Relaxed structures: Cmcm HfGe2(010) on P4/nmm WO3(001)

2 cells of HfGe2(010) on 1 of WO3(001), with [10-1] along [100]; the film is strained by +0.4% and −0.8% in the plane and +0.2% along its normal. The learned potential PET-MAD placed the film on the substrate, for up to three pairs of terminations. DFT then relaxed up to 6 Å on each side of the interface, with the rest of the substrate held and the rest of the film rigid, and the same atoms of each slab alone.

The interface (16 Ge, 8 Hf, 36 O and 12 W atoms), relaxed in r2SCAN+rVV10:
72
Lattice="5.3025 0 0 0 5.3025 0 0 0 51.2" pbc="T T F"
O 0 2.65 6.862
W 0.006 2.653 8.547
O 1.351 1.299 8.822
O 3.949 1.298 8.824
O 1.346 4.006 8.812
O 3.942 3.998 8.812
W 2.656 0.001 9.238
O 5.3 2.655 10.87
O 2.653 5.3 10.956
W 0 2.651 12.624
O 1.326 1.326 12.881
O 3.977 1.326 12.881
O 1.326 3.977 12.881
O 3.977 3.977 12.881
W 2.651 0 13.138
O 0 2.651 14.792
O 2.651 0 14.891
W 0 2.651 16.545
O 1.326 1.326 16.801
O 3.977 1.326 16.801
O 1.326 3.977 16.801
O 3.977 3.977 16.801
W 2.651 0 17.058
O 0 2.651 18.712
O 2.651 0 18.811
W 0 2.651 20.465
O 1.326 1.326 20.722
O 3.977 1.326 20.722
O 1.326 3.977 20.722
O 3.977 3.977 20.722
W 2.651 0 20.978
O 0 2.651 22.632
O 2.651 0 22.731
W 0 2.651 24.386
O 1.326 1.326 24.642
O 3.977 1.326 24.642
O 1.326 3.977 24.642
O 3.977 3.977 24.642
W 2.642 5.294 24.747
O 0.142 2.789 26.608
O 2.557 5.211 26.67
W 5.287 2.638 28.317
O 3.971 1.335 28.494
W 2.643 5.297 28.513
O 1.277 1.302 28.568
O 3.965 3.943 28.562
O 1.25 3.892 29.253
O 2.816 0.161 30.436
Hf 1.46 4.101 31.406
Hf 3.819 1.159 31.874
Ge 1.144 1.442 32.219
Ge 4.104 3.787 32.214
Ge 2.631 2.627 34.096
Ge 5.282 5.275 34.097
Hf 5.287 2.629 34.79
Hf 2.616 5.264 34.801
Ge 1.311 1.303 36.968
Ge 3.961 1.306 36.97
Ge 1.31 3.957 36.97
Ge 3.962 3.954 36.968
Hf 2.632 2.631 39.126
Hf 5.284 5.283 39.126
Ge 5.284 2.631 39.829
Ge 2.632 5.283 39.829
Ge 3.961 1.3 41.715
Ge 1.31 3.951 41.715
Hf 1.31 1.301 42.092
Hf 3.961 3.952 42.092
Ge 2.637 2.633 44.386
Ge 5.286 2.637 44.389
Ge 2.635 5.289 44.389
Ge 5.288 5.284 44.386

The strained slab of Cmcm HfGe2(010) alone (16 Ge and 8 Hf atoms), relaxed in r2SCAN+rVV10:
24
Lattice="5.3025 0 0 0 5.3025 0 0 0 25.6" pbc="T T F"
Ge 1.258 1.249 6.343
Ge 3.909 3.901 6.343
Hf 3.909 1.249 6.528
Hf 1.258 3.901 6.528
Ge 2.581 2.573 8.597
Ge 5.232 5.225 8.597
Hf 5.232 2.574 9.426
Hf 2.581 5.225 9.426
Ge 1.256 1.246 11.584
Ge 3.906 1.25 11.586
Ge 1.255 3.901 11.586
Ge 3.907 3.898 11.584
Hf 2.578 2.575 13.742
Hf 5.229 5.226 13.742
Ge 5.229 2.575 14.445
Ge 2.578 5.226 14.445
Ge 3.906 1.244 16.33
Ge 1.255 3.895 16.33
Hf 1.255 1.244 16.708
Hf 3.906 3.896 16.708
Ge 2.582 2.576 19.002
Ge 5.232 2.581 19.005
Ge 2.58 5.232 19.005
Ge 5.233 5.228 19.002

The interface (16 Ge, 8 Hf, 36 O and 12 W atoms), relaxed in r2SCAN+rVV10:
72
Lattice="5.3025 0 0 0 5.3025 0 0 0 51.2" pbc="T T F"
O 0 2.65 6.774
W 0.006 2.653 8.459
O 1.351 1.299 8.734
O 3.949 1.298 8.736
O 1.346 4.006 8.724
O 3.942 3.998 8.724
W 2.656 0.001 9.15
O 5.3 2.655 10.782
O 2.653 5.3 10.868
W 0 2.651 12.536
O 1.326 1.326 12.793
O 3.977 1.326 12.793
O 1.326 3.977 12.793
O 3.977 3.977 12.793
W 2.651 0 13.05
O 0 2.651 14.704
O 2.651 0 14.803
W 0 2.651 16.457
O 1.326 1.326 16.713
O 3.977 1.326 16.713
O 1.326 3.977 16.713
O 3.977 3.977 16.713
W 2.651 0 16.97
O 0 2.651 18.624
O 2.651 0 18.723
W 0 2.651 20.377
O 1.326 1.326 20.634
O 3.977 1.326 20.634
O 1.326 3.977 20.634
O 3.977 3.977 20.634
W 2.651 0 20.89
O 0 2.651 22.544
O 2.651 0 22.643
W 0 2.651 24.297
O 1.326 1.326 24.554
O 3.977 1.326 24.554
O 1.326 3.977 24.554
O 3.977 3.977 24.554
W 2.65 5.301 24.801
O 0.019 2.665 26.46
O 2.643 5.296 26.594
W 0.012 2.658 28.181
O 3.919 1.426 28.525
O 1.238 1.272 28.565
O 1.393 3.891 28.565
O 4.08 4.044 28.561
W 2.663 0.007 28.656
O 2.685 0.027 30.471
Ge 5.121 2.459 31.672
Ge 2.477 2.509 32.054
Ge 5.171 5.116 32.054
Ge 2.401 5.038 32.256
Hf 1.245 1.23 34.268
Hf 3.897 3.88 34.269
Ge 3.901 1.233 34.802
Ge 1.235 3.869 34.839
Ge 5.224 2.557 36.661
Ge 2.573 5.208 36.661
Hf 2.574 2.558 37.366
Hf 5.225 5.209 37.366
Ge 1.246 1.233 39.524
Ge 3.898 1.23 39.522
Ge 1.247 3.881 39.522
Ge 3.897 3.884 39.524
Hf 5.221 2.556 41.662
Hf 2.57 5.207 41.662
Ge 2.569 2.558 42.382
Ge 5.22 5.209 42.382
Hf 3.893 1.23 44.362
Hf 1.242 3.881 44.362
Ge 1.244 1.23 44.508
Ge 3.896 3.882 44.508

The strained slab of Cmcm HfGe2(010) alone (16 Ge and 8 Hf atoms), relaxed in r2SCAN+rVV10:
24
Lattice="5.3025 0 0 0 5.3025 0 0 0 25.6" pbc="T T F"
Ge 2.599 2.554 6.496
Ge 5.25 2.554 6.47
Ge 2.599 5.204 6.475
Ge 5.25 5.204 6.494
Hf 1.273 1.228 8.818
Hf 3.925 3.879 8.819
Ge 3.924 1.228 9.263
Ge 1.273 3.879 9.263
Ge 5.25 2.553 11.164
Ge 2.599 5.205 11.164
Hf 2.6 2.554 11.869
Hf 5.251 5.205 11.869
Ge 1.272 1.23 14.027
Ge 3.924 1.226 14.025
Ge 1.273 3.878 14.025
Ge 3.924 3.881 14.027
Hf 5.248 2.552 16.165
Hf 2.597 5.204 16.165
Ge 2.595 2.554 16.885
Ge 5.246 5.206 16.885
Hf 3.92 1.227 18.865
Hf 1.268 3.878 18.865
Ge 1.271 1.227 19.012
Ge 3.922 3.878 19.012
